Relaxed structures from a DFT study of Mn on W's site beside an adatom of H in free-standing monolayer 2H-WSe2

They can include metastable forms and reference structures, such as a clean host or a free molecule. Learned potentials proposed many of the starting structures, and made any amorphous part.

A slab (HMnSe72W35, charge +2, net moment 2 μB), relaxed in r2SCAN+rVV10:
109
Lattice="19.7951 0 0 -9.8975 17.143 0 0 0 19" pbc="T T F"
Se 3.325 1.919 7.183
Se 6.618 1.906 7.203
Se 9.906 1.907 7.222
Se 0.005 1.953 7.185
Se -1.658 4.772 7.215
Se 1.659 4.796 7.189
Se 4.96 4.777 7.203
Se 8.259 4.768 7.217
Se 11.551 4.758 7.232
Se 14.841 4.75 7.239
Se -3.305 7.614 7.227
Se -0.004 7.628 7.216
Se 3.306 7.633 7.214
Se 6.605 7.624 7.223
Se 9.897 7.622 7.232
Se 13.195 7.617 7.229
Se -4.955 10.472 7.227
Se -1.648 10.476 7.22
Se 1.652 10.479 7.226
Se 4.95 10.481 7.24
Se 11.535 10.475 7.239
Se -6.593 13.32 7.215
Se -3.292 13.324 7.216
Se 0.005 13.332 7.226
Se -8.202 16.168 7.183
Se -4.913 16.18 7.189
Se -1.634 16.188 7.214
Se 1.655 16.188 7.24
Se 13.202 1.9 7.252
Se 16.488 1.859 7.279
Se 8.247 10.481 7.252
Se 3.309 13.338 7.26
Se 6.59 13.335 7.277
Se 9.855 13.347 7.279
Se 4.947 16.18 7.277
Se 8.313 16.227 7.505
Mn 0.279 0.158 8.749
W 1.669 2.891 8.844
W -6.559 17.141 8.843
W 6.609 0 8.872
W 9.895 0.004 8.893
W -1.664 2.888 8.896
W 4.964 2.865 8.861
W 8.251 2.861 8.882
W 11.543 2.854 8.904
W 14.847 2.858 8.923
W 0.005 5.717 8.877
W 3.305 5.722 8.872
W 6.604 5.713 8.882
W 9.9 5.715 8.894
W 13.195 5.717 8.901
W 16.494 5.708 8.897
W -1.654 8.573 8.888
W 1.65 8.568 8.886
W 4.952 8.566 8.893
W 8.245 8.567 8.904
W 11.549 8.566 8.901
W 14.844 8.569 8.895
W -3.299 11.422 8.888
W -0.001 11.427 8.892
W 3.292 11.42 8.909
W 6.59 11.415 8.926
W 9.9 11.428 8.923
W 13.191 11.429 8.897
W -8.228 14.258 8.896
W -4.942 14.288 8.876
W -1.651 14.286 8.886
W 1.639 14.282 8.908
W 3.284 17.141 8.926
W 8.195 14.203 9.009
W 4.945 14.283 8.952
W 6.501 17.137 9.009
Se 0.016 1.871 10.47
Se 3.309 1.909 10.512
Se 6.598 1.906 10.54
Se 1.659 4.764 10.539
Se 4.95 4.759 10.54
Se -3.3 13.332 10.55
Se -8.266 16.219 10.471
Se -4.941 16.196 10.539
Se 9.885 1.908 10.563
Se 13.181 1.915 10.584
Se 16.5 1.934 10.608
Se -1.635 4.781 10.564
Se 8.247 4.761 10.555
Se 11.543 4.764 10.567
Se 14.842 4.775 10.575
Se -3.298 7.619 10.56
Se -0.001 7.618 10.55
Se 3.298 7.612 10.553
Se 6.595 7.605 10.562
Se 9.897 7.613 10.567
Se 13.2 7.62 10.569
Se 4.931 10.449 10.577
Se -4.947 10.476 10.56
Se -1.652 10.474 10.558
Se 1.638 10.463 10.564
Se 8.25 10.456 10.585
Se 11.558 10.464 10.575
Se -6.574 13.335 10.563
Se -0.017 13.328 10.564
Se 3.269 13.315 10.587
Se 6.542 13.262 10.642
Se 9.926 13.321 10.608
Se -1.656 16.191 10.553
Se 1.618 16.187 10.576
Se 4.86 16.176 10.642
Se 8.148 16.132 10.752
H 7.253 15.616 11.817

A slab (HMnSe72W35, charge +2, net moment 2 μB), relaxed in r2SCAN+rVV10:
109
Lattice="19.7951 0 0 -9.8975 17.143 0 0 0 19" pbc="T T F"
Se -6.573 13.308 7.64
Se 6.574 13.308 7.64
Se 9.898 13.304 7.635
Se -8.211 16.164 7.649
Se 8.212 16.164 7.65
Se 3.254 1.935 7.742
Se 6.588 1.916 7.692
Se 9.898 1.908 7.679
Se 13.208 1.916 7.692
Se 16.543 1.934 7.742
Se -1.637 4.767 7.738
Se 1.639 4.767 7.738
Se 4.941 4.756 7.705
Se 8.244 4.759 7.682
Se 11.553 4.759 7.682
Se 14.855 4.756 7.705
Se -3.293 7.616 7.69
Se 0.001 7.608 7.714
Se 3.295 7.616 7.689
Se 6.597 7.609 7.67
Se 9.898 7.604 7.664
Se 13.2 7.609 7.67
Se -4.939 10.464 7.661
Se -1.646 10.474 7.674
Se 1.648 10.474 7.674
Se 4.94 10.464 7.661
Se 8.241 10.457 7.651
Se 11.555 10.457 7.651
Se -3.289 13.334 7.665
Se 0.001 13.334 7.668
Se 3.29 13.335 7.665
Se -4.937 16.195 7.668
Se -1.65 16.2 7.677
Se 1.651 16.2 7.677
Se 4.938 16.194 7.667
Se 0.001 1.832 7.988
Mn 9.898 16.821 9.224
W 6.595 0.005 9.349
W 9.898 0.004 9.345
W 13.202 0.005 9.349
W 9.898 5.711 9.343
W 4.956 8.572 9.341
W 8.252 8.565 9.33
W 11.545 8.565 9.33
W 14.84 8.572 9.341
W -6.593 11.417 9.321
W -3.301 11.43 9.333
W 0.001 11.433 9.34
W 3.302 11.43 9.333
W 6.594 11.417 9.321
W 9.898 11.409 9.311
W 8.229 14.246 9.298
W 11.568 14.246 9.298
W -4.947 14.28 9.328
W -1.644 14.289 9.337
W 1.646 14.289 9.337
W 4.949 14.28 9.328
W 4.946 2.854 9.379
W 8.252 2.857 9.352
W 11.544 2.857 9.352
W 14.851 2.854 9.379
W -3.305 5.731 9.378
W 0.001 5.723 9.413
W 3.307 5.731 9.378
W 6.599 5.718 9.353
W 13.197 5.719 9.353
W -1.653 8.586 9.358
W 1.654 8.586 9.358
W -6.56 17.138 9.355
W 6.561 17.138 9.355
W -1.693 2.952 9.481
W 1.695 2.951 9.481
Se -8.259 16.175 10.937
Se 8.261 16.176 10.936
Se 6.614 1.901 11.027
Se 9.898 1.902 11.02
Se 13.183 1.902 11.027
Se 4.968 4.771 11.036
Se 8.253 4.765 11.016
Se 11.543 4.765 11.016
Se 14.828 4.771 11.036
Se 6.609 7.629 11.01
Se 9.898 7.619 11.003
Se 13.187 7.629 11.011
Se -3.315 7.653 11.026
Se 0.001 7.664 11.039
Se 3.316 7.653 11.026
Se -4.952 10.481 11.001
Se -1.654 10.497 11.013
Se 1.655 10.497 11.013
Se 4.954 10.481 11.001
Se 8.25 10.472 10.988
Se 11.546 10.472 10.988
Se -6.596 13.318 10.99
Se -3.297 13.334 10.999
Se 0.001 13.337 11.007
Se 3.299 13.334 10.999
Se 6.598 13.318 10.99
Se 9.898 13.315 10.966
Se -4.932 16.166 11.019
Se -1.648 16.189 11.01
Se 1.649 16.189 11.01
Se 4.933 16.166 11.019
Se 3.321 1.886 11.071
Se 16.476 1.886 11.072
Se -1.69 4.871 11.11
Se 1.692 4.87 11.11
H -0.001 0.815 11.21
Se 0.001 2.291 11.365

A slab (HMnSe72W35, charge +2, net moment 4 μB), relaxed in r2SCAN+rVV10:
109
Lattice="19.7951 0 0 -9.8975 17.143 0 0 0 19" pbc="T T F"
Se 0.013 2.042 7.135
Se 3.328 1.925 7.178
Se 6.622 1.907 7.209
Se 9.908 1.901 7.229
Se 14.843 4.743 7.241
Se -1.662 4.803 7.207
Se 1.674 4.832 7.183
Se 4.966 4.78 7.204
Se 8.26 4.764 7.221
Se 11.554 4.753 7.238
Se -3.306 7.623 7.231
Se -0.003 7.643 7.217
Se 3.307 7.645 7.215
Se 6.606 7.622 7.231
Se 9.898 7.613 7.237
Se 13.194 7.612 7.229
Se -4.956 10.468 7.231
Se -1.652 10.484 7.224
Se 1.652 10.488 7.235
Se 4.947 10.478 7.25
Se 11.536 10.465 7.247
Se -6.587 13.309 7.203
Se -3.294 13.329 7.226
Se 0.004 13.333 7.234
Se -8.21 16.157 7.194
Se -4.916 16.18 7.189
Se -1.636 16.189 7.219
Se 16.507 1.848 7.278
Se 13.205 1.893 7.26
Se 8.237 10.469 7.258
Se 3.307 13.338 7.274
Se 6.588 13.324 7.289
Se 9.859 13.319 7.288
Se 1.657 16.187 7.252
Se 4.948 16.17 7.292
Se 8.35 16.226 7.601
Mn 0.343 0.306 8.725
W 3.341 0.002 8.839
W 1.674 2.926 8.832
W 9.891 0.002 8.902
W 11.545 2.85 8.91
W 14.861 2.847 8.925
W -1.657 2.919 8.88
W 4.963 2.868 8.862
W 8.257 2.861 8.888
W 0.008 5.731 8.874
W 3.316 5.739 8.875
W 6.605 5.71 8.887
W 9.9 5.707 8.9
W 13.202 5.715 8.904
W 16.49 5.714 8.897
W -1.652 8.583 8.892
W 1.65 8.576 8.891
W 4.949 8.563 8.901
W 8.248 8.561 8.911
W 11.551 8.555 8.905
W 14.839 8.565 8.899
W -6.6 11.429 8.901
W -3.303 11.423 8.893
W -0.006 11.428 8.901
W 3.293 11.42 8.92
W 6.584 11.403 8.939
W 9.891 11.402 8.932
W 11.573 14.206 8.892
W -4.956 14.289 8.879
W -1.648 14.29 8.893
W 1.635 14.282 8.92
W -3.294 17.141 8.877
W 3.289 17.14 8.938
W 8.189 14.155 9.035
W 4.946 14.274 8.97
W 6.494 17.128 9.023
Se -8.305 16.218 10.436
Se 0.023 1.933 10.473
Se 3.301 1.915 10.505
Se 6.597 1.907 10.541
Se 1.667 4.787 10.538
Se 4.952 4.759 10.544
Se -4.955 16.199 10.541
Se 9.886 1.905 10.57
Se 13.188 1.916 10.59
Se 16.523 1.935 10.606
Se -1.635 4.799 10.56
Se 8.247 4.757 10.562
Se 11.548 4.761 10.57
Se 14.847 4.768 10.575
Se -3.298 7.624 10.561
Se -0.001 7.625 10.553
Se 3.296 7.618 10.562
Se 6.597 7.6 10.568
Se 9.901 7.603 10.573
Se 13.2 7.613 10.576
Se 4.926 10.44 10.589
Se 8.244 10.439 10.598
Se -4.949 10.472 10.565
Se -1.657 10.479 10.566
Se 1.635 10.467 10.572
Se 11.562 10.451 10.578
Se -6.573 13.331 10.577
Se -3.306 13.337 10.551
Se -0.021 13.328 10.575
Se 3.263 13.313 10.6
Se 9.94 13.284 10.618
Se -1.663 16.193 10.561
Se 1.617 16.189 10.586
Se 6.533 13.24 10.67
Se 8.154 16.109 10.745
Se 4.858 16.17 10.659
H 7.304 15.642 11.865

A slab (HMnSe72W35, charge +2), relaxed in r2SCAN+rVV10:
109
Lattice="19.7951 0 0 -9.8975 17.143 0 0 0 19" pbc="T T F"
Se 6.601 7.618 7.748
Se 4.952 10.473 7.75
Se 8.248 10.472 7.747
Se 11.547 10.471 7.749
Se -6.588 13.329 7.737
Se 0.001 13.331 7.749
Se 6.59 13.331 7.742
Se -4.943 16.183 7.741
Se -1.648 16.192 7.75
Se 3.301 1.908 7.763
Se 6.602 1.907 7.751
Se 9.9 1.908 7.751
Se 13.198 1.908 7.767
Se 16.506 1.914 7.812
Se -1.646 4.77 7.809
Se 1.643 4.77 7.771
Se 4.949 4.766 7.759
Se 8.25 4.763 7.75
Se 11.55 4.764 7.76
Se 14.85 4.76 7.786
Se -3.301 7.609 7.778
Se 0.001 7.613 7.778
Se 3.302 7.615 7.759
Se 9.898 7.617 7.75
Se 13.196 7.614 7.758
Se -4.95 10.471 7.754
Se -1.649 10.469 7.758
Se 1.652 10.473 7.752
Se -3.296 13.329 7.751
Se 3.299 13.332 7.751
Se 9.896 13.329 7.751
Se -8.286 16.213 7.826
Se 1.653 16.193 7.755
Se 4.947 16.186 7.754
Se 8.288 16.213 7.834
Se -0.008 1.866 7.876
W 6.596 0 9.417
W 9.897 0.003 9.418
W 13.199 -0.001 9.429
W 4.957 2.859 9.424
W 8.251 2.859 9.418
W 11.541 2.858 9.426
W 3.302 5.714 9.435
W 6.603 5.717 9.419
W 9.895 5.716 9.42
W 13.193 5.718 9.437
W -1.651 8.576 9.437
W 1.661 8.577 9.428
W 4.956 8.57 9.419
W 8.248 8.571 9.416
W 11.546 8.57 9.42
W 14.835 8.574 9.429
W -6.602 11.431 9.416
W -3.3 11.426 9.42
W 0.002 11.428 9.42
W 3.303 11.427 9.417
W 6.602 11.429 9.416
W 9.897 11.423 9.416
W 11.566 14.249 9.419
W -4.95 14.285 9.416
W -1.647 14.286 9.415
W 1.649 14.284 9.417
W 4.95 14.281 9.422
W 8.232 14.25 9.426
W -6.558 17.141 9.426
W 6.565 17.127 9.447
Mn 9.899 17.124 9.443
W -1.665 2.893 9.504
W 1.687 2.889 9.45
W 14.828 2.858 9.455
W 0.016 5.72 9.464
W 16.485 5.719 9.466
Se -8.27 16.191 11.033
Se 8.286 16.188 11.045
Se 0.073 1.807 11.052
Se 3.329 1.898 11.103
Se 6.608 1.903 11.087
Se 9.891 1.903 11.089
Se 13.167 1.898 11.106
Se 16.42 1.856 11.132
Se 1.674 4.775 11.132
Se 4.964 4.765 11.092
Se 8.249 4.763 11.087
Se 11.534 4.764 11.094
Se 14.819 4.768 11.123
Se 3.313 7.627 11.094
Se 6.604 7.62 11.087
Se 9.894 7.62 11.086
Se 13.185 7.627 11.098
Se -3.317 7.653 11.11
Se 0.018 7.656 11.109
Se -4.954 10.485 11.088
Se -1.649 10.488 11.093
Se 1.656 10.486 11.089
Se 4.953 10.476 11.084
Se 8.248 10.472 11.084
Se 11.546 10.475 11.084
Se -6.585 13.327 11.096
Se -3.295 13.333 11.082
Se 0 13.335 11.084
Se 3.295 13.328 11.084
Se 6.587 13.321 11.099
Se 9.901 13.321 11.088
Se -4.934 16.177 11.098
Se -1.649 16.19 11.082
Se 1.643 16.186 11.086
Se 4.928 16.163 11.11
Se -1.645 4.941 11.194
H -1.664 3.192 11.263

A slab (HMnSe72W35, charge +2, net moment 4 μB), relaxed in r2SCAN+rVV10:
109
Lattice="19.7951 0 0 -9.8975 17.143 0 0 0 19" pbc="T T F"
Se -6.55 13.279 7.645
Se 9.902 13.297 7.64
Se -8.143 16.115 7.613
Se 6.579 1.917 7.708
Se 9.894 1.911 7.693
Se 13.2 1.92 7.714
Se 4.933 4.756 7.725
Se 8.237 4.758 7.701
Se 11.545 4.762 7.7
Se 14.85 4.771 7.723
Se -3.295 7.619 7.71
Se 0.002 7.609 7.741
Se 3.292 7.613 7.714
Se 6.59 7.608 7.688
Se 9.895 7.605 7.68
Se 13.198 7.608 7.69
Se -4.928 10.457 7.674
Se -1.639 10.47 7.695
Se 1.649 10.474 7.693
Se 4.942 10.465 7.678
Se 8.24 10.453 7.668
Se 11.556 10.45 7.663
Se -3.277 13.326 7.678
Se 0.009 13.334 7.684
Se 3.296 13.334 7.687
Se 6.576 13.311 7.651
Se -4.91 16.184 7.672
Se -1.642 16.197 7.693
Se 1.649 16.203 7.694
Se 4.928 16.197 7.669
Se 8.206 16.177 7.67
Se 3.235 1.924 7.754
Se 16.517 1.947 7.766
Se -1.646 4.774 7.761
Se 1.628 4.77 7.766
Se -0.019 1.799 8.093
Mn 9.99 16.696 9.209
W 8.248 8.559 9.347
W 11.542 8.565 9.346
W -6.584 11.401 9.334
W 6.596 11.423 9.336
W 9.902 11.408 9.322
W -8.201 14.225 9.298
W 8.233 14.242 9.304
W -4.938 14.271 9.337
W 4.958 14.292 9.343
W 6.601 0.004 9.361
W 9.898 0.01 9.362
W 13.201 0 9.367
W 16.414 0.016 9.365
W 4.928 2.848 9.394
W 8.246 2.852 9.368
W 11.534 2.861 9.37
W 14.834 2.875 9.402
W -3.312 5.742 9.403
W -0.008 5.727 9.443
W 3.302 5.725 9.403
W 6.593 5.718 9.372
W 9.891 5.715 9.361
W 13.19 5.718 9.373
W -1.653 8.585 9.381
W 1.656 8.59 9.381
W 4.955 8.576 9.361
W 14.84 8.577 9.36
W -3.294 11.427 9.35
W 0.005 11.437 9.36
W 3.305 11.426 9.353
W -1.637 14.283 9.353
W 1.649 14.293 9.355
W -6.539 17.118 9.352
W 1.688 2.96 9.507
W 18.067 2.983 9.521
Se -8.217 16.142 10.949
Se 8.28 16.206 10.918
Se 6.603 1.9 11.04
Se 9.892 1.904 11.039
Se 13.171 1.904 11.044
Se 8.248 4.762 11.032
Se 11.533 4.768 11.035
Se 6.606 7.629 11.03
Se 9.895 7.621 11.021
Se 13.183 7.63 11.028
Se -3.32 7.662 11.05
Se 3.317 7.653 11.047
Se -4.946 10.479 11.02
Se -1.649 10.498 11.032
Se 1.657 10.502 11.035
Se 4.959 10.486 11.02
Se 8.252 10.473 11
Se 11.546 10.471 11.003
Se -6.582 13.3 11
Se -3.292 13.331 11.014
Se 0.007 13.34 11.027
Se 3.308 13.337 11.011
Se 6.608 13.328 11.003
Se 9.907 13.318 10.97
Se -4.918 16.158 11.027
Se -1.644 16.187 11.024
Se 1.647 16.192 11.028
Se 4.932 16.168 11.045
Se 3.306 1.865 11.082
Se 16.44 1.891 11.094
Se 4.965 4.765 11.056
Se 14.818 4.786 11.062
Se -1.706 4.891 11.15
Se 1.686 4.873 11.138
Se 0.002 7.672 11.065
H -0.042 0.832 11.165
Se -0.023 2.298 11.387

A slab (HMnSe72W35, net moment 2 μB), relaxed in r2SCAN+rVV10:
109
Lattice="19.7951 0 0 -9.8975 17.143 0 0 0 19" pbc="T T F"
Se 3.307 1.907 7.232
Se 6.61 1.902 7.243
Se 0.015 2.012 7.194
Se 1.663 4.825 7.216
Se 4.958 4.773 7.238
Se -4.927 16.174 7.227
Se 9.909 1.9 7.261
Se 13.209 1.894 7.286
Se 16.501 1.86 7.305
Se 14.85 4.747 7.274
Se -1.657 4.786 7.253
Se 8.257 4.759 7.256
Se 11.555 4.753 7.269
Se -3.305 7.624 7.264
Se -0.003 7.642 7.25
Se 3.306 7.641 7.25
Se 6.604 7.62 7.261
Se 9.901 7.613 7.269
Se 13.198 7.611 7.27
Se -4.956 10.475 7.266
Se -1.652 10.483 7.261
Se 1.653 10.489 7.264
Se 4.952 10.481 7.272
Se 8.243 10.466 7.289
Se 11.542 10.466 7.283
Se -6.613 13.326 7.264
Se -3.301 13.328 7.261
Se 0.006 13.335 7.265
Se 3.314 13.338 7.294
Se 6.61 13.336 7.313
Se 9.864 13.303 7.301
Se -8.239 16.17 7.25
Se -1.64 16.186 7.257
Se 1.661 16.186 7.277
Se 4.967 16.179 7.312
Se 8.364 16.228 7.544
Mn 0.271 0.248 8.792
W 9.897 -0.001 8.929
W -1.656 2.892 8.923
W 1.657 2.933 8.874
W 4.955 2.864 8.895
W 8.252 2.852 8.917
W 11.549 2.851 8.937
W -3.3 5.721 8.931
W 0.011 5.736 8.909
W 3.308 5.731 8.906
W 6.6 5.71 8.916
W 9.901 5.707 8.93
W 13.203 5.707 8.936
W -4.949 8.571 8.933
W -1.651 8.578 8.924
W 1.65 8.58 8.92
W 4.95 8.57 8.927
W 8.248 8.554 8.939
W 11.55 8.556 8.939
W -6.595 11.428 8.939
W -3.303 11.426 8.928
W -0.002 11.432 8.929
W 3.298 11.421 8.942
W 11.515 14.215 8.943
W -4.952 14.292 8.919
W -1.649 14.284 8.924
W 1.645 14.283 8.943
W -6.564 17.119 8.887
W -3.301 17.14 8.91
W 14.855 2.853 8.953
W 6.584 11.411 8.958
W 9.894 11.405 8.962
W 8.247 14.178 9.038
W 4.952 14.278 8.981
W 3.295 17.136 8.957
W 6.55 17.131 9.021
Se 0.03 1.926 10.515
Se 3.29 1.906 10.535
Se -8.303 16.227 10.495
Se 6.59 1.905 10.572
Se 9.89 1.902 10.594
Se 13.192 1.908 10.614
Se 16.517 1.927 10.627
Se -1.633 4.789 10.589
Se 1.662 4.79 10.576
Se 4.947 4.756 10.572
Se 8.245 4.753 10.585
Se 11.547 4.757 10.599
Se 14.852 4.767 10.606
Se -3.295 7.625 10.596
Se 0.002 7.628 10.584
Se 3.298 7.619 10.584
Se 6.593 7.601 10.593
Se 9.9 7.602 10.602
Se 13.203 7.611 10.601
Se 8.24 10.441 10.617
Se -4.947 10.476 10.6
Se -1.652 10.479 10.593
Se 1.641 10.472 10.597
Se 4.934 10.451 10.611
Se 11.562 10.452 10.609
Se -6.591 13.339 10.602
Se -3.304 13.336 10.586
Se -0.011 13.331 10.599
Se 3.28 13.318 10.618
Se -4.952 16.193 10.584
Se -1.66 16.191 10.585
Se 1.629 16.187 10.608
Se 6.562 13.267 10.665
Se 9.929 13.271 10.663
Se 4.896 16.179 10.658
Se 8.206 16.123 10.753
H 7.286 15.62 11.806

A slab (HMnSe72W35, net moment 2 μB), relaxed in r2SCAN+rVV10:
109
Lattice="19.7951 0 0 -9.8975 17.143 0 0 0 19" pbc="T T F"
Se 3.308 1.909 7.67
Se 6.61 1.904 7.677
Se 9.911 1.901 7.693
Se 13.214 1.894 7.724
Se 0.018 1.997 7.653
Se 14.852 4.744 7.71
Se -1.657 4.781 7.691
Se 1.663 4.822 7.653
Se 4.959 4.773 7.672
Se 8.259 4.761 7.688
Se 11.557 4.753 7.702
Se -3.306 7.623 7.696
Se -0.004 7.64 7.683
Se 3.305 7.641 7.681
Se 6.605 7.622 7.692
Se 9.901 7.615 7.701
Se 13.198 7.611 7.703
Se -4.959 10.476 7.699
Se -1.654 10.483 7.692
Se 1.65 10.489 7.694
Se 4.95 10.483 7.704
Se 8.243 10.471 7.725
Se 11.54 10.47 7.718
Se -6.618 13.329 7.702
Se -3.305 13.331 7.695
Se 0.004 13.336 7.696
Se 3.315 13.34 7.733
Se 9.857 13.312 7.75
Se -8.249 16.178 7.706
Se -4.931 16.178 7.665
Se -1.642 16.188 7.689
Se 1.662 16.187 7.711
Se 16.507 1.851 7.751
Se 6.609 13.341 7.756
Se 4.97 16.177 7.757
Se 8.362 16.225 8.011
W 6.597 -0.002 9.345
Mn 0.262 0.244 9.256
W 1.663 2.936 9.317
W 4.957 2.866 9.332
W 0.011 5.736 9.344
W 3.309 5.733 9.339
W 6.601 5.712 9.348
W -6.561 17.128 9.33
W 9.896 0 9.362
W -1.653 2.895 9.369
W 8.254 2.853 9.35
W 11.55 2.852 9.371
W 14.859 2.852 9.393
W -3.3 5.722 9.365
W 9.902 5.708 9.361
W 13.203 5.707 9.369
W -4.95 8.572 9.365
W -1.652 8.579 9.356
W 1.649 8.58 9.351
W 4.949 8.57 9.358
W 8.248 8.555 9.371
W 11.55 8.557 9.371
W -6.596 11.428 9.374
W -3.305 11.427 9.36
W -0.004 11.432 9.36
W 3.295 11.419 9.375
W 6.579 11.411 9.393
W 9.895 11.407 9.401
W 11.518 14.217 9.389
W -4.955 14.293 9.356
W -1.651 14.285 9.356
W 1.641 14.283 9.377
W 4.95 14.276 9.425
W 3.294 17.135 9.395
W 8.236 14.171 9.495
W 6.543 17.13 9.476
Se 3.298 1.913 10.978
Se 6.594 1.907 11.006
Se 9.891 1.903 11.027
Se 13.191 1.91 11.049
Se 0.034 1.956 10.969
Se -1.635 4.796 11.027
Se 1.665 4.798 11.014
Se 4.95 4.761 11.006
Se 8.246 4.755 11.017
Se 11.548 4.758 11.032
Se 14.852 4.769 11.041
Se -3.296 7.627 11.028
Se 0.002 7.631 11.017
Se 3.298 7.621 11.015
Se 6.593 7.603 11.024
Se 9.899 7.603 11.034
Se 13.203 7.611 11.034
Se 4.929 10.447 11.043
Se -4.946 10.475 11.033
Se -1.654 10.479 11.024
Se 1.637 10.471 11.028
Se 11.562 10.451 11.045
Se -6.588 13.335 11.043
Se -3.305 13.336 11.019
Se -0.015 13.33 11.032
Se -8.273 16.214 10.958
Se -4.946 16.195 11.021
Se -1.659 16.192 11.018
Se 1.624 16.187 11.042
Se 16.518 1.925 11.073
Se 8.239 10.44 11.051
Se 6.543 13.246 11.118
Se 3.271 13.314 11.052
Se 9.928 13.269 11.107
Se 4.874 16.175 11.109
H 9.265 16.732 11.177
Se 7.984 15.991 11.347

A slab (HMnSe72W35, net moment 4 μB), relaxed in r2SCAN+rVV10:
109
Lattice="19.7951 0 0 -9.8975 17.143 0 0 0 19" pbc="T T F"
Se 3.317 1.909 7.198
Se 6.616 1.903 7.224
Se 9.905 1.902 7.248
Se -0.009 1.999 7.192
Se -1.665 4.809 7.209
Se 1.66 4.816 7.198
Se 4.957 4.775 7.224
Se 8.254 4.764 7.242
Se -3.308 7.626 7.25
Se -0.001 7.638 7.239
Se 3.305 7.639 7.236
Se 6.601 7.625 7.248
Se -4.95 10.47 7.25
Se -1.647 10.479 7.245
Se -6.593 13.309 7.24
Se -3.288 13.321 7.242
Se -8.168 16.127 7.171
Se -4.897 16.169 7.202
Se -1.63 16.183 7.239
Se 13.194 1.895 7.275
Se 16.481 1.871 7.302
Se 11.548 4.758 7.257
Se 14.839 4.754 7.262
Se 9.896 7.619 7.255
Se 13.193 7.617 7.254
Se 1.654 10.486 7.251
Se 4.95 10.484 7.262
Se 8.24 10.475 7.279
Se 11.54 10.47 7.267
Se 0.011 13.331 7.252
Se 3.316 13.338 7.289
Se 6.609 13.348 7.309
Se 9.86 13.313 7.286
Se 1.658 16.186 7.268
Se 4.951 16.179 7.295
Se 8.363 16.264 7.584
Mn 0.427 0.192 8.733
W 1.665 2.919 8.846
W 9.894 0 8.918
W 4.955 2.859 8.875
W 8.249 2.856 8.903
W 11.54 2.855 8.926
W 14.834 2.86 8.942
W -1.693 2.951 8.894
W -3.297 5.721 8.915
W 0 5.721 8.89
W 3.301 5.728 8.89
W 6.598 5.713 8.902
W 9.895 5.712 8.916
W 13.195 5.716 8.922
W -1.652 8.577 8.91
W 1.653 8.577 8.907
W 4.947 8.569 8.916
W 8.245 8.56 8.926
W 11.547 8.561 8.924
W 14.843 8.572 8.919
W -6.588 11.421 8.921
W -3.297 11.421 8.912
W -0.001 11.428 8.917
W 3.297 11.418 8.933
W 6.579 11.417 8.948
W 9.898 11.414 8.946
W 11.538 14.208 8.914
W -4.939 14.286 8.897
W -1.644 14.281 8.91
W 1.643 14.281 8.934
W -6.541 17.118 8.852
W -3.286 17.138 8.892
W 8.246 14.179 9.033
W 4.948 14.288 8.977
W 3.288 17.136 8.951
W 6.486 17.134 9.028
Se -0.008 1.878 10.447
Se 3.292 1.898 10.511
Se -8.258 16.208 10.48
Se 6.59 1.904 10.555
Se 9.883 1.905 10.583
Se 13.177 1.913 10.606
Se 16.5 1.949 10.61
Se -1.637 4.799 10.59
Se 1.654 4.768 10.554
Se 4.944 4.753 10.553
Se 8.24 4.757 10.572
Se 11.541 4.764 10.586
Se 14.843 4.778 10.591
Se -3.298 7.626 10.58
Se 0.003 7.619 10.565
Se 3.296 7.613 10.572
Se 6.591 7.604 10.58
Se 9.896 7.608 10.589
Se 13.198 7.617 10.588
Se 8.242 10.449 10.602
Se -4.942 10.474 10.586
Se -1.65 10.474 10.581
Se 1.64 10.467 10.586
Se 4.933 10.45 10.601
Se 11.562 10.457 10.593
Se -6.578 13.333 10.58
Se -3.299 13.332 10.569
Se -0.012 13.327 10.588
Se 3.276 13.314 10.608
Se 9.941 13.282 10.644
Se -4.938 16.191 10.559
Se -1.657 16.188 10.573
Se 1.62 16.187 10.599
Se 6.561 13.27 10.659
Se 8.191 16.141 10.727
Se 4.865 16.175 10.674
H 7.331 15.638 11.829
